Relaxed point defects in CuMgInTe3 (Cm)

Each is one defect in a periodic cell, named by the atoms that it adds and removes. Nearby atoms may have rearranged, and its site needn't be the most stable one. Unless it was free, the lattice is the bulk crystal's, which may come from another functional.

In in place of one Te atom (Cu8In9Mg8Te23, charge -3), relaxed in r2SCAN+rVV10:
48
Lattice="2.6695 8.8859 -5.6816 2.6695 -8.8859 -5.6816 -12.0784 0 -5.6785" pbc="T T T"
In -6.026 -1.849 -13.461
In -6.029 1.854 -13.461
Te -6.784 -4.269 -11.927
Te -6.785 4.274 -11.925
Te 0.508 -2.188 -11.751
Te 0.508 2.19 -11.75
In -7.162 0.002 -11.712
Cu -9.311 -4.371 -11.48
Cu -9.312 4.375 -11.479
Cu -2.111 -2.172 -11.428
Cu -2.111 2.176 -11.429
Cu -9.632 0.003 -10.807
Te -3.087 0.002 -10.408
Te -9.892 -6.587 -10.329
Te -9.892 6.591 -10.328
Te -2.556 -4.425 -10.182
Te -2.555 4.429 -10.183
Mg -5.273 -4.365 -9.601
Mg -5.272 4.368 -9.601
Mg 2.259 -2.138 -9.463
Mg 2.258 2.142 -9.464
Mg -5.616 0.001 -9.41
In -0.89 0.002 -8.463
Te -5.863 -6.589 -8.113
Te -5.861 6.592 -8.114
Te 1.413 -4.384 -8.023
Te 1.414 4.388 -8.023
Te -5.92 -2.274 -7.872
Te -5.917 2.277 -7.871
In -1.387 -4.403 -7.65
Te 2.191 0.002 -7.684
In -1.387 4.406 -7.651
In -8.717 -2.308 -7.608
In -8.715 2.313 -7.607
Te -2.068 -2.048 -6.312
Te -2.068 2.053 -6.312
Te -9.5 0.002 -6.156
Cu -4.57 -2.229 -5.641
Cu -4.569 2.233 -5.64
Te -5.216 0.002 -4.496
Te 2.013 -2.346 -4.362
Te 2.012 2.35 -4.361
Mg -0.712 -2.264 -3.895
Mg -0.712 2.268 -3.894
Mg -7.902 0.002 -3.813
Te -1.219 0.002 -2.355
In -3.999 0.001 -2.005
Cu -0.004 0.002 -0.055

In in place of one Te atom (Cu8In9Mg8Te23, charge +2, atomic moments summing to 0.6 μB), relaxed in r2SCAN+rVV10:
48
Lattice="2.6695 8.8859 -5.6816 2.6695 -8.8859 -5.6816 -12.0784 0 -5.6785" pbc="T T T"
Cu -6.718 -0.001 -16.95
Mg -3.281 -0.001 -15.077
Te -3.232 -2.261 -13.591
Te -3.232 2.259 -13.591
In -6.065 -2.255 -13.398
In -6.065 2.254 -13.4
Te 0.51 -2.182 -11.873
Te -6.86 0 -11.868
Te 0.51 2.18 -11.873
Te -6.888 -4.445 -11.812
Te -6.887 4.443 -11.813
Cu -1.995 -2.212 -11.319
Cu -9.387 -0.001 -11.327
Cu -1.995 2.21 -11.319
Te -2.605 -0.001 -10.173
Te -2.61 -4.427 -10.144
Te -2.609 4.425 -10.145
Mg -5.281 -0.001 -9.582
Mg -5.296 -4.465 -9.524
Mg 2.085 -2.195 -9.532
Mg 2.085 2.192 -9.533
Mg -5.295 4.464 -9.524
Te 1.483 -4.405 -7.96
Te -5.934 -2.199 -8.011
Te -5.934 2.198 -8.011
Te 1.484 4.404 -7.961
Te 1.512 -0.001 -7.945
In -1.255 -0.001 -7.777
In -1.281 -4.51 -7.707
In -8.736 -2.283 -7.741
In -8.736 2.283 -7.74
In -1.28 4.508 -7.708
Te -9.542 0 -6.263
Te -2.027 -2.198 -6.111
Te -2.027 2.197 -6.112
Cu -4.522 -2.565 -5.952
Cu -4.522 2.565 -5.953
Cu 2.65 -4.44 -5.665
Cu 2.651 4.438 -5.666
In -4.717 0 -5.191
Te 2.098 -6.651 -4.505
Te 2.102 -2.221 -4.516
Te 2.102 2.219 -4.516
Te 2.099 6.649 -4.504
Mg -0.526 -2.203 -3.696
Mg -0.526 2.201 -3.696
In -4.025 -0.001 -2.217
Te -1.207 -0.001 -2.202

In in place of one Cu atom (Cu7In9Mg8Te24, charge +2), loosely relaxed in r2SCAN+rVV10:
48
Lattice="2.6695 8.8859 -5.6816 2.6695 -8.8859 -5.6816 -12.0784 0 -5.6785" pbc="T T T"
In -5.948 -2.213 -13.339
In -5.947 2.211 -13.341
Te 0.509 -2.247 -11.863
Te -6.856 -0.001 -11.853
Te 0.51 2.243 -11.863
Te -6.825 -4.443 -11.84
Te -6.825 4.441 -11.843
Cu -9.357 -4.366 -11.421
Cu -9.385 0 -11.38
Cu -9.356 4.365 -11.421
Cu -2.021 -2.224 -11.344
Cu -2.021 2.22 -11.346
Te -2.592 -4.453 -10.222
Te -2.599 -0.002 -10.218
Te -2.593 4.448 -10.223
Mg -5.241 -4.433 -9.509
Mg 1.98 -2.217 -9.501
Mg -5.261 -0.002 -9.519
Mg 1.978 2.211 -9.499
Mg -5.243 4.429 -9.511
Te -5.866 -6.648 -7.967
Te 1.458 -4.451 -7.974
Te -5.864 -2.22 -7.975
Te 1.466 -0.004 -7.964
Te -5.862 2.215 -7.976
Te 1.455 4.445 -7.973
Te -5.868 6.643 -7.965
In -1.34 -4.434 -7.77
In -8.633 -2.323 -7.816
In -1.336 -0.003 -7.765
In -8.631 2.323 -7.813
In -1.343 4.429 -7.769
Te -2.15 -2.223 -6.201
Te -9.312 -0.001 -6.206
Te -2.15 2.217 -6.2
Cu -4.678 -2.228 -5.683
Cu -4.676 2.223 -5.684
Te -5.256 -0.002 -4.551
Te 2.101 -2.201 -4.538
Te 2.102 2.2 -4.535
Te 2.053 -6.479 -4.428
Te 2.055 6.476 -4.428
Mg -0.575 -2.315 -3.908
Mg -0.574 2.306 -3.907
Mg -7.887 -0.004 -3.743
Te -1.305 -0.004 -2.477
In -4.128 -0.002 -2.036
In 0 -0.001 -0.007

In in place of one Mg atom (Cu8In9Mg7Te24, charge -1), relaxed in r2SCAN+rVV10:
48
Lattice="2.6695 8.8859 -5.6816 2.6695 -8.8859 -5.6816 -12.0784 0 -5.6785" pbc="T T T"
Cu -6.613 -0.007 -16.906
Te -3.378 -2.244 -13.583
Te -3.354 2.216 -13.607
In -6.122 -2.305 -13.353
In -6.101 2.292 -13.363
Te 0.452 -2.199 -11.887
Te -6.881 0 -11.858
Te 0.457 2.197 -11.88
Te -6.932 -4.533 -11.793
Te -6.921 4.518 -11.798
Cu -2.099 2.249 -11.364
Cu -2.1 -2.237 -11.349
Te -2.667 -4.458 -10.209
Te -2.633 0.007 -10.199
Te -2.671 4.467 -10.216
Mg 2.019 -2.228 -9.551
Mg -5.343 -4.501 -9.467
Mg -5.314 -0.005 -9.54
Mg 2.022 2.226 -9.543
Mg -5.346 4.492 -9.462
Te 1.513 -4.494 -8.026
Te -5.954 -2.221 -8.017
Te 1.438 -0.002 -7.995
Te -5.955 2.211 -8.017
Te 1.52 4.497 -8.025
In -1.272 -4.525 -7.808
In -1.267 4.525 -7.818
In -8.759 -2.184 -7.739
In -1.356 0.001 -7.746
In -8.76 2.177 -7.74
Te -2.079 -2.319 -6.257
Te -2.077 2.324 -6.261
Te -9.438 -0.004 -6.088
Cu -4.656 -2.321 -5.8
Cu -4.654 2.341 -5.806
Cu 2.597 -4.478 -5.67
Cu 2.661 -0.001 -5.707
Cu 2.61 4.47 -5.671
Te -4.375 0.011 -4.766
Te 2.04 -6.678 -4.467
Te 2.076 -2.222 -4.544
Te 2.074 2.218 -4.545
Te 2.04 6.667 -4.465
Mg -0.595 -2.139 -3.859
Mg -0.598 2.141 -3.858
In -7.296 -0.031 -3.777
Te -1.063 0 -2.16
In -3.883 0 -2.047

In in place of one Mg atom (Cu8In9Mg7Te24, charge -2, atomic moments summing to 0.6 μB), relaxed in r2SCAN+rVV10:
48
Lattice="2.6695 8.8859 -5.6816 2.6695 -8.8859 -5.6816 -12.0784 0 -5.6785" pbc="T T T"
Te -3.327 -2.179 -13.577
Te -3.321 2.168 -13.58
In -6.074 -2.285 -13.356
In -6.069 2.279 -13.36
Te -6.921 -4.525 -11.803
Te 0.465 -2.269 -11.751
Te -6.885 -0.002 -11.843
Te 0.467 2.266 -11.752
Te -6.919 4.517 -11.807
Cu -2.099 -2.282 -11.312
Cu -2.096 2.285 -11.314
Te -2.674 -4.51 -10.176
Te -2.624 0.001 -10.184
Te -2.674 4.512 -10.177
Mg -5.35 -4.571 -9.472
Mg 2.048 -2.247 -9.486
Mg -5.301 -0.004 -9.529
Mg 2.048 2.243 -9.486
Mg -5.351 4.565 -9.473
Te -5.988 -2.267 -8.094
Te -5.988 2.261 -8.095
Te 1.557 -4.532 -7.994
Te 1.406 -0.002 -7.979
Te 1.557 4.529 -7.996
In -1.227 -4.614 -7.791
In -1.226 4.613 -7.792
In -8.784 -2.152 -7.722
In -1.411 0 -7.693
In -8.784 2.147 -7.723
Te -2.032 -2.396 -6.291
Te -2.031 2.396 -6.293
Te -9.41 -0.002 -6.011
Cu -4.648 -2.386 -5.916
Cu -4.646 2.391 -5.918
Cu -11.965 -0.004 -5.661
Cu 2.649 -0.002 -5.71
Cu 2.608 -4.486 -5.624
Cu 2.61 4.479 -5.627
Te -4.297 0.002 -5.126
Te 2.058 -6.705 -4.455
Te 2.053 -2.215 -4.53
Te 2.052 2.21 -4.529
Te 2.059 6.697 -4.455
Mg -0.628 -2.093 -3.843
Mg -0.63 2.091 -3.843
In -7.035 -0.01 -3.713
In -4.279 -0.002 -2.211
Te -1.278 -0.001 -2.171

In in place of one Mg atom (Cu16In17Mg15Te48, charge +1), relaxed in r2SCAN+rVV10:
96
Lattice="5.339 8.8859 -11.3632 -5.339 8.8859 11.3632 12.0784 8.8859 5.6785" pbc="T T T"
Te 8.845 11.135 -7.962
In 6.006 11.104 -7.738
Te 5.236 8.885 -6.159
Te 5.24 13.335 -6.17
Te 12.613 15.55 -6.173
Cu 2.685 8.885 -5.676
Cu 2.69 13.329 -5.678
Cu 10.067 15.552 -5.681
Cu 17.409 17.768 -5.682
Te 9.489 13.33 -4.529
Mg 6.811 8.884 -3.823
Mg 6.812 13.322 -3.834
Mg 14.175 15.548 -3.836
Te 6.18 6.66 -2.297
Te 6.182 11.107 -2.296
Te 13.551 13.328 -2.296
Te 6.189 15.553 -2.3
Te 13.556 17.77 -2.298
In 3.389 6.675 -2.062
In 3.391 11.094 -2.063
In 10.76 13.316 -2.065
In 3.406 15.501 -2.076
In 10.766 17.769 -2.066
Te 2.56 4.45 -0.49
Te 2.566 8.885 -0.486
Te 9.942 11.103 -0.493
Te 2.559 13.317 -0.49
Te 9.943 15.548 -0.495
Te 2.541 17.768 -0.524
Te 9.946 19.99 -0.495
Cu 0.014 4.449 0.001
Cu 0.019 8.885 0.001
Cu 7.396 11.101 -0.002
Cu 0.013 13.319 0.001
Cu 7.398 15.536 -0.004
Te 6.821 8.884 1.16
Te 6.829 13.323 1.158
Te 14.196 15.547 1.157
Te 6.861 17.769 1.156
Te 14.196 19.993 1.157
Mg 4.156 4.474 1.811
Mg 4.142 8.882 1.845
Mg 11.511 11.109 1.841
Mg 4.156 13.29 1.811
Mg 11.519 15.542 1.839
In 4.141 17.768 1.833
Mg 11.519 19.998 1.84
Te 3.511 6.655 3.388
Te 10.887 8.885 3.376
Te 3.511 11.109 3.387
Te 10.887 13.328 3.382
Te 3.506 15.514 3.401
Te 10.893 17.77 3.373
Te 10.887 22.215 3.381
In 0.718 6.67 3.616
In 8.09 8.885 3.622
In 0.718 11.1 3.615
In 8.101 13.314 3.62
In 0.666 15.552 3.625
In 8.101 22.225 3.62
In 8.119 17.77 3.68
Te -0.105 8.886 5.189
Te 7.271 11.104 5.192
Te -0.1 13.321 5.192
Te 7.276 15.538 5.191
Te 7.273 20.002 5.191
Cu -2.651 8.884 5.68
Cu 4.726 11.102 5.682
Cu -2.65 13.325 5.686
Cu 4.733 15.55 5.695
Cu 4.731 19.988 5.697
Te 4.151 8.883 6.839
Te 11.522 11.111 6.83
Te 4.148 13.323 6.835
Te 11.521 15.552 6.837
Te 4.147 17.768 6.846
Te 11.521 19.989 6.837
Te 11.52 24.428 6.83
Mg 1.473 8.883 7.513
Mg 8.838 11.105 7.526
Mg 1.472 13.33 7.529
Mg 8.846 15.546 7.534
Mg 8.846 19.994 7.532
Te 0.85 11.099 9.064
Te 8.211 13.324 9.067
Te 8.214 17.771 9.063
In -1.933 11.151 9.288
In 5.421 13.337 9.299
In 5.427 17.769 9.307
Te 4.6 15.55 10.871
Cu 2.061 11.117 11.359
Cu 2.054 15.553 11.361
Te 1.49 13.33 12.522
Te 8.854 15.553 12.52
Te 8.854 19.986 12.52
Mg 6.171 15.546 13.203

One Cu vacancy (Cu15In16Mg16Te48, charge -1), relaxed in r2SCAN+rVV10:
95
Lattice="5.339 8.8859 -11.3632 -5.339 8.8859 11.3632 12.0784 8.8859 5.6785" pbc="T T T"
Te 8.827 11.097 -7.994
In 6.014 11.124 -7.794
Te 5.249 8.888 -6.189
Te 5.234 13.331 -6.169
Te 12.618 15.558 -6.171
Cu 2.696 8.884 -5.707
Cu 10.067 15.546 -5.683
Te 9.486 13.323 -4.524
Mg 6.799 8.886 -3.859
Mg 14.267 15.53 -3.864
Mg 6.804 13.325 -3.839
Te 6.182 6.67 -2.303
Te 6.182 11.1 -2.3
Te 13.555 13.331 -2.308
Te 6.175 15.547 -2.31
Te 13.571 17.767 -2.334
In 3.386 6.649 -2.062
In 3.386 11.124 -2.062
In 10.764 13.325 -2.061
In 10.787 17.768 -2.072
In 3.378 15.605 -2.036
Te 2.552 4.434 -0.501
Te 2.567 8.887 -0.502
Te 9.951 11.105 -0.486
Te 2.552 13.338 -0.501
Te 9.94 15.553 -0.496
Te 2.445 17.77 -0.499
Te 9.943 19.985 -0.498
Cu -0.005 4.406 0.027
Cu 0.014 8.887 -0.005
Cu 7.398 11.105 0.003
Cu -0.005 13.365 0.026
Cu 7.384 15.554 -0.007
Cu 7.387 19.987 -0.009
Te -0.505 2.133 1.104
Te -0.507 15.637 1.105
Te 6.808 8.884 1.16
Te 6.816 13.33 1.16
Te 14.192 15.554 1.152
Te 6.793 17.771 1.156
Te 14.192 19.986 1.151
Mg 4.126 4.428 1.835
Mg 4.134 8.884 1.842
Mg 4.126 13.341 1.835
Mg 11.511 15.536 1.842
Mg 4.077 17.769 1.777
Mg 11.511 20.001 1.842
Mg 11.496 11.035 1.883
Te 3.508 6.657 3.379
Te 3.508 11.111 3.377
Te 10.886 13.315 3.379
Te 3.485 15.558 3.371
Te 10.872 17.769 3.371
Te 10.885 22.223 3.378
Te 10.907 8.88 3.485
In 0.712 6.66 3.62
In 8.137 8.882 3.598
In 0.711 11.113 3.62
In 8.095 13.311 3.624
In 0.672 15.535 3.571
In 8.074 17.77 3.613
In 8.094 22.227 3.624
Te -0.107 8.887 5.188
Te 7.279 11.095 5.192
Te -0.106 13.327 5.195
Te 7.268 15.544 5.183
Te 7.266 19.995 5.185
Cu -2.657 4.446 5.682
Cu -2.66 8.884 5.688
Cu 4.728 11.107 5.678
Cu -2.658 13.321 5.684
Cu 4.709 15.547 5.661
Cu 4.708 19.989 5.662
Te 4.149 8.883 6.839
Te 4.147 13.329 6.839
Te 11.525 15.548 6.832
Te 4.147 17.768 6.835
Te 11.525 19.996 6.832
Mg 1.468 8.885 7.524
Mg 8.928 11.117 7.497
Mg 1.465 13.33 7.523
Mg 8.845 15.544 7.518
Mg 8.845 19.992 7.518
Te 0.834 11.109 9.054
Te 8.218 13.319 9.053
Te 8.211 17.768 9.056
In -1.962 11.052 9.329
In 5.427 13.328 9.3
In 5.417 17.768 9.3
Te 4.607 15.546 10.875
Cu 2.056 15.55 11.365
Te 1.476 13.324 12.522
Te 8.843 15.548 12.535
Te 8.842 19.992 12.535
Mg 6.155 15.614 13.241

Mg in place of one In atom (Cu16In15Mg17Te48, charge -1), relaxed in r2SCAN+rVV10:
96
Lattice="5.339 8.8859 -11.3632 -5.339 8.8859 11.3632 12.0784 8.8859 5.6785" pbc="T T T"
Te 8.858 11.095 -7.991
In 6.07 11.103 -7.753
Te 5.237 8.885 -6.18
Te 5.239 13.324 -6.183
Te 12.618 15.544 -6.181
Cu 2.685 8.885 -5.684
Cu 2.69 13.328 -5.683
Cu 10.065 15.547 -5.685
Te 9.478 13.326 -4.523
Mg 6.812 8.885 -3.844
Mg 6.803 13.328 -3.844
Mg 14.178 15.545 -3.843
Te 6.18 6.664 -2.304
Te 6.179 11.105 -2.303
Te 13.558 13.324 -2.301
Te 6.179 15.545 -2.313
Te 13.548 17.771 -2.307
In 3.383 6.668 -2.064
In 3.383 11.104 -2.064
In 10.763 13.341 -2.067
In 3.392 15.554 -2.062
In 10.752 17.771 -2.052
Te 2.566 4.443 -0.493
Te 2.574 8.886 -0.486
Te 9.947 11.107 -0.502
Te 2.567 13.33 -0.494
Te 9.934 15.549 -0.49
Te 2.563 17.771 -0.491
Te 9.938 19.994 -0.488
Cu 0.011 4.449 -0.011
Cu 7.396 11.113 -0.001
Cu 0.011 13.321 -0.011
Cu 7.38 15.572 0
Cu 0.014 17.77 -0.004
Cu 7.383 19.973 0.003
Te 6.825 8.886 1.154
Te 6.831 13.335 1.16
Te 14.191 15.546 1.152
Te 6.845 17.772 1.196
Te 14.192 19.995 1.152
Mg 4.153 4.433 1.838
Mg 4.147 8.883 1.839
Mg 11.509 11.113 1.84
Mg 4.153 13.336 1.837
Mg 4.202 17.768 1.812
Mg 11.507 15.592 1.864
Mg 11.509 19.949 1.866
Te 3.512 6.659 3.375
Te 10.882 8.884 3.371
Te 3.512 11.109 3.373
Te 10.875 13.333 3.366
Te 3.52 15.558 3.375
Te 10.844 17.771 3.371
Te 10.876 22.21 3.365
In 0.715 6.662 3.609
In 8.089 8.885 3.621
In 0.715 11.109 3.608
In 8.076 13.381 3.644
In 0.732 15.552 3.611
Mg 8.101 17.77 3.614
In 8.078 22.163 3.645
Te -0.099 8.886 5.184
Te 7.276 11.113 5.178
Te -0.1 13.331 5.181
Te 7.284 15.593 5.18
Te 7.283 19.95 5.178
Cu 12.088 17.771 5.64
Cu -2.651 8.885 5.677
Cu 4.725 11.109 5.677
Cu -2.648 13.327 5.681
Cu 4.739 15.546 5.676
Cu 4.738 19.996 5.673
Te 4.15 8.885 6.84
Te 11.52 11.109 6.833
Te 4.14 13.328 6.84
Te 11.519 15.559 6.829
Te 4.148 17.771 6.831
Te 11.519 19.983 6.829
Te 11.521 24.431 6.834
Mg 1.47 8.886 7.524
Mg 8.837 11.109 7.517
Mg 1.465 13.325 7.52
Mg 8.821 15.543 7.49
Mg 8.82 19.997 7.489
Te 0.841 11.111 9.053
Te 8.218 13.33 9.061
Te 8.219 17.771 9.054
In -1.946 11.103 9.303
In 5.424 13.316 9.296
In 5.427 17.771 9.29
Te 4.605 15.549 10.859
Cu 2.055 15.545 11.362
Te 1.492 13.323 12.523
Te 8.851 15.55 12.519
Te 8.852 19.991 12.52
Mg 6.168 15.542 13.201
